Relaxed structures: P63/mmc NbSe2(0001) on Pnma NiSi(111)

7 cells of NbSe2(0001) on 2 of NiSi(111), with [1-100] along [1-10]; the film is strained by +4.6% and −0.4% in the plane and −1.3% along its normal. The learned potential PET-MAD placed the film on the substrate, for up to three pairs of terminations. DFT then relaxed up to 6 Å on each side of the interface, with the rest of the substrate held and the rest of the film rigid, and the same atoms of each slab alone.

The interface (14 Nb, 40 Ni, 28 Se and 40 Si atoms), relaxed in r2SCAN+rVV10:
122
Lattice="6.0976 0 0 2.4637 12.4527 0 0 0 35.84" pbc="T T F"
Si 3.081 2.707 6.646
Si 7.362 8.934 6.646
Si 0.781 0.235 6.826
Ni 4.714 1.145 6.838
Si 1.303 5.717 6.815
Si 5.062 6.461 6.826
Ni 2.897 7.371 6.838
Si 5.584 11.944 6.815
Ni 3.524 4.868 7.087
Ni 7.805 11.094 7.087
Si 5.37 3.432 7.217
Si 3.553 9.659 7.217
Ni 1.428 3.71 7.954
Ni 5.708 9.936 7.954
Ni 2.388 1.226 8.274
Ni 6.668 7.452 8.274
Si 4.646 1.576 9.019
Si 2.829 7.802 9.019
Ni 0.241 0.023 9.187
Ni 4.521 6.249 9.187
Si 3.125 4.47 9.333
Si 7.406 10.696 9.333
Si 6.778 5.456 9.369
Si 4.961 11.682 9.369
Ni 5.377 3.718 9.585
Ni 3.56 9.944 9.585
Si 0.983 2.192 9.731
Si 5.264 8.418 9.731
Ni 3.217 2.489 10.504
Ni 7.498 8.715 10.504
Ni 4.185 0.007 10.739
Ni 2.368 6.234 10.739
Si 0.335 0.31 11.466
Si 4.616 6.536 11.466
Ni 6.324 5.009 11.678
Ni 4.508 11.235 11.678
Si 4.916 3.246 11.821
Si 3.099 9.472 11.821
Si 2.475 4.249 11.88
Si 6.756 10.476 11.88
Ni 1.067 2.486 12.023
Ni 5.347 8.712 12.023
Si 2.776 0.959 12.235
Si 7.056 7.185 12.235
Ni 5.026 1.252 12.94
Ni 3.21 7.488 12.963
Ni 2.385 11.24 13.21
Ni 4.172 5.008 13.252
Si 6.453 5.348 13.951
Si 4.598 11.524 13.996
Ni 6.332 9.995 14.13
Ni 2.037 3.784 14.213
Si 0.627 1.99 14.336
Si 4.254 2.983 14.305
Si 4.912 8.24 14.33
Si 2.485 9.251 14.361
Ni 2.86 1.231 14.521
Ni 7.158 7.488 14.495
Si 7.082 12.191 14.67
Si 2.783 5.984 14.789
Ni 5.042 6.26 15.516
Ni 0.783 0.04 15.593
Ni 5.919 3.803 15.583
Ni 4.164 10 15.747
Si 6.444 10.449 16.365
Ni 3.83 2.61 16.536
Si 2.026 4.102 16.522
Ni 2.011 8.837 16.551
Ni 4.611 0.13 16.85
Si 4.157 8.017 16.834
Si 2.397 0.989 16.912
Si 6 1.874 16.874
Si 6.698 7.13 16.874
Si 4.396 4.695 17.098
Ni 2.755 6.299 17.099
Si 2.643 10.905 17.349
Ni 6.47 5.055 17.672
Ni 4.865 11.403 17.679
Ni 5.839 8.959 17.841
Ni 1.483 2.647 18.217
Se 6.236 1.364 19.799
Se 3.177 3.144 19.798
Se 2.915 6.688 19.759
Se 2.698 10.31 19.846
Se 5.645 12.002 19.83
Se 6.056 4.999 19.892
Se 5.843 8.445 19.993
Nb 4.16 1.401 21.443
Nb 1.117 3.155 21.43
Nb 3.961 4.963 21.469
Nb 7.068 6.738 21.513
Nb 3.758 8.462 21.483
Nb 6.79 10.31 21.499
Nb 3.662 12.116 21.49
Se 6.057 4.908 23.044
Se 6.202 1.42 23.073
Se 3.105 3.136 23.096
Se 5.854 8.487 23.106
Se 2.741 10.284 23.085
Se 5.7 12.075 23.096
Se 2.945 6.682 23.153
Se 2.17 1.319 26.088
Se 5.135 3.098 26.088
Se 2.003 4.876 26.088
Se 4.968 6.655 26.088
Se 1.835 8.434 26.088
Se 4.801 10.213 26.088
Se 7.766 11.992 26.088
Nb 4.204 1.297 27.703
Nb 1.071 3.076 27.703
Nb 4.037 4.855 27.703
Nb 7.002 6.634 27.703
Nb 3.869 8.413 27.703
Nb 6.835 10.192 27.703
Nb 3.702 11.971 27.703
Se 2.167 1.319 29.342
Se 5.132 3.098 29.342
Se 2 4.877 29.342
Se 4.965 6.655 29.342
Se 1.833 8.434 29.342
Se 4.798 10.213 29.342
Se 7.763 11.992 29.342

The strained slab of P63/mmc NbSe2(0001) alone (14 Nb and 28 Se atoms), relaxed in r2SCAN+rVV10:
42
Lattice="6.0976 0 0 2.4637 12.4527 0 0 0 23.04" pbc="T T F"
Se 6.245 1.39 6.741
Se 3.113 3.17 6.742
Se 6.079 4.949 6.741
Se 2.945 6.728 6.743
Se 5.911 8.507 6.741
Se 2.778 10.285 6.742
Se 5.743 12.065 6.742
Nb 4.207 1.412 8.39
Nb 1.073 3.188 8.389
Nb 4.042 4.97 8.39
Nb 7.003 6.749 8.39
Nb 3.873 8.527 8.39
Nb 6.838 10.307 8.39
Nb 3.705 12.085 8.39
Se 6.244 1.391 10.021
Se 3.111 3.17 10.019
Se 6.077 4.948 10.02
Se 2.944 6.727 10.019
Se 5.91 8.507 10.021
Se 2.777 10.285 10.02
Se 5.742 12.065 10.02
Se 2.204 1.345 12.98
Se 5.17 3.124 12.98
Se 2.037 4.903 12.98
Se 5.002 6.682 12.98
Se 1.87 8.461 12.98
Se 4.835 10.24 12.98
Se 7.801 12.019 12.98
Nb 4.238 1.324 14.595
Nb 1.106 3.103 14.595
Nb 4.071 4.882 14.595
Nb 7.036 6.661 14.595
Nb 3.904 8.44 14.595
Nb 6.869 10.219 14.595
Nb 3.737 11.998 14.595
Se 2.201 1.345 16.234
Se 5.167 3.124 16.234
Se 2.034 4.903 16.234
Se 4.999 6.682 16.234
Se 1.867 8.461 16.234
Se 4.832 10.24 16.234
Se 7.798 12.019 16.234

The interface (14 Nb, 40 Ni, 28 Se and 40 Si atoms), relaxed in r2SCAN+rVV10:
122
Lattice="6.0976 0 0 2.4637 12.4527 0 0 0 35.84" pbc="T T F"
Ni 2.74 0.942 6.581
Ni 7.02 7.168 6.581
Si 4.907 1.406 6.87
Si 3.09 7.633 6.87
Si 6.986 5.046 7.056
Si 5.169 11.272 7.056
Si 3.219 4.424 7.199
Ni 4.796 6.068 7.189
Si 7.499 10.65 7.199
Ni 2.979 12.294 7.189
Si 1.106 2.139 7.526
Ni 5.401 3.553 7.452
Si 5.387 8.365 7.526
Ni 3.584 9.779 7.452
Ni 3.313 2.45 8.388
Ni 7.594 8.677 8.388
Ni 2.422 6.186 8.598
Ni 6.703 12.412 8.598
Si 0.356 0.308 9.349
Si 4.637 6.534 9.349
Ni 6.357 5 9.495
Ni 4.54 11.226 9.495
Si 4.959 3.247 9.707
Si 2.502 4.207 9.711
Si 3.142 9.473 9.707
Si 6.783 10.433 9.711
Ni 1.093 2.459 9.879
Ni 5.373 8.685 9.879
Si 2.802 0.918 10.069
Si 7.083 7.145 10.069
Ni 5.034 1.245 10.822
Ni 3.217 7.471 10.822
Ni 4.192 4.991 11.086
Ni 2.376 11.217 11.086
Si 6.433 5.287 11.793
Si 4.616 11.514 11.793
Ni 2.044 3.76 12.004
Ni 6.324 9.986 12.004
Si 0.635 1.997 12.148
Si 4.916 8.223 12.148
Si 4.292 3 12.207
Si 2.475 9.226 12.207
Ni 2.884 1.237 12.35
Ni 7.164 7.463 12.35
Si 2.776 5.936 12.561
Si 7.056 12.162 12.561
Ni 0.749 0.008 13.283
Ni 5.036 6.234 13.296
Ni 5.988 3.776 13.539
Ni 4.182 9.994 13.542
Si 2.139 4.063 14.314
Si 6.432 10.28 14.329
Ni 3.865 2.521 14.513
Ni 2.051 8.752 14.504
Si 6.134 1.776 14.631
Si 2.469 0.721 14.651
Si 6.731 6.982 14.667
Si 4.301 7.999 14.668
Ni 4.705 0.001 14.825
Ni 2.88 6.231 14.796
Si 4.581 4.702 15.07
Si 2.797 10.938 15.066
Ni 6.84 5.018 15.879
Ni 5.042 11.197 15.875
Ni 1.732 2.538 16.052
Ni 5.986 8.689 16.058
Ni 5.707 1.376 16.806
Si 3.924 2.828 16.829
Si 2.071 9.035 16.831
Ni 3.879 7.558 16.859
Si 2.408 5.949 17.1
Si 1.806 0.548 17.151
Ni 4.606 5.078 17.301
Ni 2.75 11.319 17.285
Si 6.623 12.34 17.262
Si 6.105 6.804 17.369
Si 6.274 3.44 17.494
Si 4.371 9.631 17.592
Ni 6.518 10.226 17.852
Ni 2.451 3.922 18.167
Se 3.781 5.108 19.788
Se 3.949 1.445 19.887
Se 0.734 3.353 19.852
Se 6.686 6.934 19.871
Se 3.431 12.161 19.883
Se 3.642 8.753 19.951
Se 6.559 10.427 20.073
Nb 2.883 3.276 21.446
Nb 5.949 1.475 21.506
Nb 5.793 5.118 21.495
Nb 2.683 6.842 21.46
Nb 5.615 8.597 21.62
Nb 2.525 10.431 21.634
Nb 5.445 12.237 21.601
Se 0.823 3.328 23.045
Se 3.76 5.082 23.082
Se 6.778 6.826 23.143
Se 3.944 1.591 23.165
Se 3.569 8.607 23.19
Se 6.541 10.436 23.21
Se 3.413 12.258 23.204
Se 1.885 1.597 26.142
Se 4.85 3.375 26.142
Se 1.718 5.154 26.142
Se 4.683 6.933 26.142
Se 7.648 8.712 26.142
Se 4.516 10.491 26.142
Se 7.481 12.27 26.142
Nb 5.949 1.618 27.758
Nb 2.816 3.397 27.758
Nb 5.781 5.176 27.758
Nb 2.649 6.955 27.758
Nb 5.614 8.734 27.758
Nb 2.482 10.513 27.758
Nb 5.447 12.292 27.758
Se 1.888 1.596 29.397
Se 4.853 3.375 29.397
Se 1.721 5.154 29.397
Se 4.686 6.933 29.397
Se 7.651 8.712 29.397
Se 4.519 10.491 29.397
Se 7.484 12.27 29.397

The interface (14 Nb, 40 Ni, 28 Se and 40 Si atoms), relaxed in r2SCAN+rVV10:
122
Lattice="6.0976 0 0 2.4637 12.4527 0 0 0 38.4" pbc="T T F"
Ni 1.601 3.507 7.692
Ni 5.882 9.733 7.692
Ni 2.669 1.095 8.088
Ni 6.949 7.321 8.088
Si 4.823 1.474 8.451
Si 3.006 7.7 8.451
Si 3.239 4.412 8.806
Si 6.86 5.252 8.752
Ni 4.702 6.112 8.819
Si 7.52 10.638 8.806
Si 5.043 11.479 8.752
Ni 2.885 12.338 8.819
Ni 5.396 3.598 9.107
Ni 3.579 9.825 9.107
Si 1.026 2.068 9.243
Si 5.306 8.295 9.243
Ni 3.312 2.448 10.044
Ni 7.593 8.675 10.044
Ni 2.393 6.184 10.172
Ni 6.674 12.41 10.172
Si 0.337 0.284 11.009
Si 4.617 6.51 11.009
Ni 6.358 5.004 11.148
Ni 4.541 11.231 11.148
Si 4.96 3.248 11.344
Si 2.504 4.221 11.337
Si 3.143 9.474 11.344
Si 6.785 10.447 11.337
Ni 1.095 2.46 11.517
Ni 5.375 8.687 11.517
Si 2.808 0.916 11.707
Si 7.089 7.143 11.707
Ni 5.029 1.247 12.463
Ni 3.212 7.473 12.463
Ni 4.19 4.987 12.731
Ni 2.373 11.213 12.731
Si 6.433 5.287 13.437
Si 4.616 11.514 13.437
Ni 2.044 3.76 13.648
Ni 6.324 9.986 13.648
Si 0.635 1.997 13.791
Si 4.916 8.223 13.791
Si 4.292 3 13.851
Si 2.475 9.226 13.851
Ni 2.884 1.237 13.994
Ni 7.164 7.463 13.994
Si 2.747 5.905 14.156
Si 7.053 12.161 14.224
Ni 0.758 0.02 14.926
Ni 5.005 6.228 14.916
Ni 5.961 3.783 15.213
Ni 4.196 10.002 15.159
Si 2.136 4.032 15.995
Si 6.401 10.301 15.987
Ni 2.013 8.745 16.087
Si 2.471 0.763 16.311
Si 6.151 1.789 16.312
Ni 3.901 2.539 16.286
Si 6.674 6.999 16.3
Si 4.272 7.995 16.262
Ni 2.813 6.266 16.354
Ni 4.705 0.002 16.486
Si 2.754 10.9 16.602
Si 4.545 4.759 16.762
Ni 6.834 5.054 17.546
Ni 5.016 11.252 17.552
Ni 5.929 8.757 17.705
Ni 1.776 2.511 17.769
Ni 3.805 7.559 18.409
Si 1.967 9.07 18.407
Ni 5.673 1.399 18.477
Si 2.519 5.793 18.618
Ni 2.685 11.344 18.729
Si 3.876 2.857 18.754
Si 1.788 0.56 18.942
Si 6.091 6.887 18.924
Si 6.66 12.196 18.888
Ni 4.627 5.122 19.027
Si 4.233 9.659 19.04
Si 6.31 3.487 19.13
Se 6.938 7.384 21.256
Se 6.811 11.107 21.28
Se 1.27 0.344 21.372
Se 4.122 2.186 21.403
Se 0.996 3.815 21.383
Se 4.098 5.592 21.364
Se 3.945 9.289 21.371
Nb 1.985 5.696 22.923
Nb 7.878 9.266 22.863
Nb 5.25 0.384 22.978
Nb 4.981 7.446 22.957
Nb 4.852 11.073 23.001
Nb 2.162 2.125 23.052
Nb 5.091 3.884 23.076
Se 7.013 7.469 24.53
Se 3.828 9.231 24.512
Se 1.206 0.312 24.607
Se 1.076 3.923 24.604
Se 3.997 5.703 24.593
Se 6.87 10.984 24.581
Se 4.183 2.085 24.678
Se 3.275 0.28 27.572
Se 6.24 2.058 27.572
Se 3.108 3.837 27.572
Se 6.073 5.616 27.572
Se 2.941 7.395 27.572
Se 5.906 9.174 27.572
Se 2.773 10.953 27.572
Nb 5.309 0.258 29.187
Nb 2.176 2.037 29.187
Nb 5.142 3.816 29.187
Nb 2.009 5.595 29.187
Nb 4.974 7.374 29.187
Nb 1.842 9.153 29.187
Nb 4.807 10.932 29.187
Se 3.272 0.28 30.826
Se 6.237 2.059 30.826
Se 3.105 3.837 30.826
Se 6.07 5.617 30.826
Se 2.938 7.396 30.826
Se 5.903 9.174 30.826
Se 2.771 10.953 30.826
